Relaxed structures: P-3m1 La2O2S(0001) on Fm-3m BaTe(100)

9 cells of La2O2S(0001) on 5 of BaTe(100), with [1-100] along [001]; the film is strained by +0.3% and −3.5% in the plane and +1.5% along its normal. The learned potential PET-MAD placed the film on the substrate, for up to three pairs of terminations. DFT then relaxed up to 6 Å on each side of the interface, with the rest of the substrate held and the rest of the film rigid, and the same atoms of each slab alone.

The interface (30 Ba, 54 La, 54 O, 27 S and 30 Te atoms), relaxed in r2SCAN+rVV10:
195
Lattice="4.9642 4.9642 0 -14.8927 9.9285 0 0 0 53.76" pbc="T T F"
Te 0.005 0.005 7.054
Ba -2.476 2.485 7.133
Te -4.959 4.969 7.054
Te 0.005 4.969 7.054
Ba -7.44 7.449 7.133
Ba -2.476 7.449 7.133
Te -9.924 9.933 7.054
Te -4.959 9.933 7.054
Ba -12.404 12.414 7.133
Ba -7.44 12.414 7.133
Ba 0.006 0.006 10.535
Ba -4.958 4.97 10.535
Ba 0.007 4.97 10.535
Ba -9.922 9.934 10.535
Ba -4.958 9.934 10.535
Te -2.478 2.489 10.555
Te 2.486 2.489 10.555
Te -7.442 7.453 10.555
Te -2.478 7.453 10.555
Te -7.443 12.417 10.555
Te 0 0 14.057
Ba -2.482 2.482 14.057
Ba 2.482 2.482 14.057
Te -4.964 4.964 14.057
Te 0 4.964 14.057
Ba -7.446 7.446 14.057
Ba -2.482 7.446 14.057
Te -9.928 9.928 14.057
Te -4.964 9.928 14.057
Ba -7.446 12.411 14.057
Ba 0 0 17.567
Te -2.482 2.482 17.567
Te 2.482 2.482 17.567
Ba -4.964 4.964 17.567
Ba 0 4.964 17.567
Te -7.446 7.446 17.567
Te -2.482 7.446 17.567
Ba -9.928 9.928 17.567
Ba -4.964 9.928 17.567
Te -7.446 12.411 17.567
Te -9.936 9.916 21.024
Ba -7.453 12.399 21.038
Ba -2.487 2.469 21.061
Te -0.004 4.95 21.053
Te -4.973 4.955 21.059
Ba -7.453 7.436 21.087
Ba -2.49 7.437 21.065
Te -4.972 9.918 21.117
Ba -12.416 12.399 21.089
Te -9.934 14.879 21.124
Te -2.502 2.476 24.546
Ba -0.08 4.957 24.55
Ba -9.963 9.88 24.499
Te -7.458 12.389 24.497
Ba -4.957 4.868 24.56
Te -2.474 7.413 24.555
Te -7.475 7.459 24.629
Ba -5.062 9.923 24.65
Te -12.392 12.375 24.637
Ba -9.932 14.79 24.657
O -10.103 9.693 27.217
O -4.654 4.278 27.262
O -0.625 5.208 27.254
O -6.087 10.694 27.371
O -9.09 13.699 27.395
O -1.716 1.366 27.655
O -3.521 8.134 27.685
La -11.773 8.018 27.838
O 2.05 2.572 27.876
La -2.355 3.592 27.902
O -7.281 6.936 27.862
La -1.3 7.506 27.914
La -7.84 9.132 28.029
La -10.649 11.95 28.049
La 1.55 4.766 28.224
La -5.087 6.443 28.242
La -3.965 10.303 28.347
La 0.446 0.929 28.353
S -2.839 5.821 30.01
S 0.933 7.014 30.003
S -8.396 11.384 29.959
S -0.197 3.174 30.119
S -6.686 4.7 30.124
S -9.585 7.591 30.06
S -12.194 10.2 30.066
S 3.761 4.193 30.152
S -5.67 8.658 30.15
La -1.784 1.47 32.049
La 2.086 2.562 32.048
La -4.524 4.215 32.042
La -0.677 5.332 32.041
La -7.296 6.98 32.048
La -3.424 8.074 32.049
La -10.047 9.738 32.037
La -6.197 10.85 32.044
La -8.936 13.588 32.044
O 0.451 0.931 32.697
O -2.307 3.689 32.697
O 1.554 4.793 32.697
O -5.065 6.447 32.697
O -1.204 7.55 32.697
O -11.684 8.102 32.697
O -7.822 9.205 32.697
O -3.962 10.308 32.697
O -10.58 11.963 32.697
O -1.788 1.451 34.496
O 2.073 2.554 34.496
O -4.546 4.209 34.496
O -0.685 5.312 34.496
O -7.304 6.967 34.496
O -3.443 8.07 34.496
O -10.062 9.725 34.496
O -6.201 10.828 34.496
O -8.959 13.586 34.496
La 0.437 0.919 35.146
La -2.32 3.677 35.146
La 1.541 4.78 35.146
La -5.078 6.435 35.146
La -1.217 7.538 35.146
La -11.697 8.09 35.146
La -7.836 9.193 35.146
La -3.975 10.296 35.146
La -10.594 11.951 35.146
S -0.116 3.121 37.114
S 3.745 4.224 37.114
S -6.735 4.776 37.114
S -2.874 5.879 37.114
S 0.987 6.982 37.114
S -9.493 7.534 37.114
S -5.632 8.637 37.114
S -12.251 10.292 37.114
S -8.39 11.395 37.114
La -1.773 1.464 39.082
La 2.089 2.567 39.082
La -4.53 4.222 39.082
La -0.669 5.325 39.082
La -7.288 6.98 39.082
La -3.427 8.083 39.082
La -10.046 9.738 39.082
La -6.185 10.841 39.082
La -8.943 13.599 39.082
O 0.451 0.931 39.733
O -2.307 3.689 39.733
O 1.554 4.793 39.733
O -5.065 6.447 39.733
O -1.204 7.55 39.733
O -11.684 8.102 39.733
O -7.822 9.205 39.733
O -3.962 10.308 39.733
O -10.58 11.963 39.733
O -1.788 1.451 41.532
O 2.073 2.554 41.532
O -4.546 4.209 41.532
O -0.685 5.312 41.532
O -7.304 6.967 41.532
O -3.443 8.07 41.532
O -10.062 9.725 41.532
O -6.201 10.828 41.532
O -8.959 13.586 41.532
La 0.437 0.921 42.179
La -2.32 3.679 42.179
La 1.54 4.782 42.179
La -5.078 6.436 42.179
La -1.217 7.539 42.179
La -11.697 8.091 42.179
La -7.836 9.194 42.179
La -3.975 10.297 42.179
La -10.594 11.952 42.179
S -0.112 3.13 44.157
S 3.749 4.233 44.157
S -6.731 4.785 44.157
S -2.87 5.888 44.157
S 0.991 6.991 44.157
S -9.489 7.543 44.157
S -5.628 8.646 44.157
S -12.247 10.301 44.157
S -8.386 11.404 44.157
La -1.766 1.477 46.145
La 2.095 2.58 46.145
La -4.524 4.235 46.145
La -0.662 5.338 46.145
La -7.281 6.993 46.145
La -3.42 8.096 46.145
La -10.039 9.751 46.145
La -6.178 10.854 46.145
La -8.936 13.612 46.145
O 0.449 0.931 46.741
O -2.308 3.689 46.741
O 1.553 4.793 46.741
O -5.066 6.447 46.741
O -1.205 7.55 46.741
O -11.685 8.102 46.741
O -7.824 9.205 46.741
O -3.963 10.308 46.741
O -10.582 11.963 46.741

The strained slab of P-3m1 La2O2S(0001) alone (54 La, 54 O and 27 S atoms), relaxed in r2SCAN+rVV10:
135
Lattice="4.9642 4.9642 0 -14.8927 9.9285 0 0 0 33.6" pbc="T T F"
O -1.793 1.44 7.191
O 2.067 2.545 7.191
O -4.553 4.198 7.191
O -0.692 5.301 7.191
O -7.31 6.956 7.191
O -3.449 8.059 7.191
O -10.068 9.713 7.191
O -6.207 10.817 7.191
O -8.966 13.574 7.191
La 0.419 0.898 7.791
La -2.338 3.656 7.791
La 1.523 4.758 7.791
La -5.097 6.413 7.791
La -1.235 7.517 7.791
La -11.714 8.069 7.791
La -7.854 9.172 7.791
La -3.993 10.274 7.791
La -10.611 11.93 7.791
S -0.129 3.106 9.759
S 3.732 4.209 9.759
S -6.748 4.761 9.759
S -2.887 5.864 9.759
S 0.974 6.967 9.759
S -9.506 7.519 9.759
S -5.645 8.622 9.759
S -12.264 10.277 9.759
S -8.403 11.38 9.759
La -1.78 1.455 11.728
La 2.081 2.558 11.728
La -4.538 4.213 11.728
La -0.677 5.316 11.728
La -7.296 6.971 11.728
La -3.435 8.074 11.728
La -10.054 9.729 11.728
La -6.193 10.832 11.728
La -8.951 13.589 11.728
O 0.448 0.924 12.382
O -2.31 3.682 12.382
O 1.551 4.785 12.382
O -5.068 6.44 12.382
O -1.207 7.543 12.382
O -11.687 8.095 12.382
O -7.826 9.198 12.382
O -3.965 10.301 12.382
O -10.584 11.956 12.382
O -1.792 1.444 14.181
O 2.069 2.547 14.181
O -4.55 4.202 14.181
O -0.689 5.305 14.181
O -7.308 6.96 14.181
O -3.446 8.063 14.181
O -10.066 9.718 14.181
O -6.204 10.821 14.181
O -8.962 13.579 14.181
La 0.434 0.912 14.832
La -2.324 3.67 14.832
La 1.537 4.773 14.832
La -5.082 6.428 14.832
La -1.221 7.531 14.832
La -11.701 8.082 14.832
La -7.84 9.185 14.832
La -3.978 10.289 14.832
La -10.598 11.943 14.832
S -0.119 3.114 16.799
S 3.742 4.217 16.799
S -6.738 4.769 16.799
S -2.877 5.872 16.799
S 0.984 6.975 16.799
S -9.496 7.526 16.799
S -5.635 8.63 16.799
S -12.254 10.284 16.799
S -8.393 11.387 16.799
La -1.776 1.457 18.768
La 2.085 2.56 18.768
La -4.534 4.215 18.768
La -0.673 5.318 18.768
La -7.292 6.972 18.768
La -3.431 8.076 18.768
La -10.05 9.73 18.768
La -6.188 10.834 18.768
La -8.946 13.591 18.768
O 0.448 0.924 19.419
O -2.31 3.682 19.419
O 1.551 4.785 19.419
O -5.068 6.44 19.419
O -1.207 7.543 19.419
O -11.687 8.095 19.419
O -7.826 9.198 19.419
O -3.965 10.301 19.419
O -10.584 11.956 19.419
O -1.792 1.444 21.218
O 2.069 2.547 21.218
O -4.55 4.202 21.218
O -0.689 5.305 21.218
O -7.308 6.96 21.218
O -3.446 8.063 21.218
O -10.066 9.718 21.218
O -6.204 10.821 21.218
O -8.962 13.579 21.218
La 0.434 0.913 21.864
La -2.324 3.671 21.864
La 1.537 4.774 21.864
La -5.082 6.429 21.864
La -1.221 7.532 21.864
La -11.701 8.084 21.864
La -7.84 9.187 21.864
La -3.979 10.29 21.864
La -10.598 11.945 21.864
S -0.115 3.123 23.843
S 3.746 4.226 23.843
S -6.734 4.778 23.843
S -2.873 5.881 23.843
S 0.988 6.984 23.843
S -9.492 7.536 23.843
S -5.631 8.639 23.843
S -12.25 10.293 23.843
S -8.389 11.397 23.843
La -1.769 1.47 25.831
La 2.092 2.573 25.831
La -4.527 4.228 25.831
La -0.666 5.331 25.831
La -7.285 6.986 25.831
La -3.424 8.089 25.831
La -10.043 9.744 25.831
La -6.182 10.847 25.831
La -8.94 13.605 25.831
O 0.446 0.924 26.427
O -2.312 3.682 26.427
O 1.549 4.785 26.427
O -5.07 6.44 26.427
O -1.209 7.543 26.427
O -11.689 8.095 26.427
O -7.828 9.198 26.427
O -3.967 10.301 26.427
O -10.586 11.956 26.427
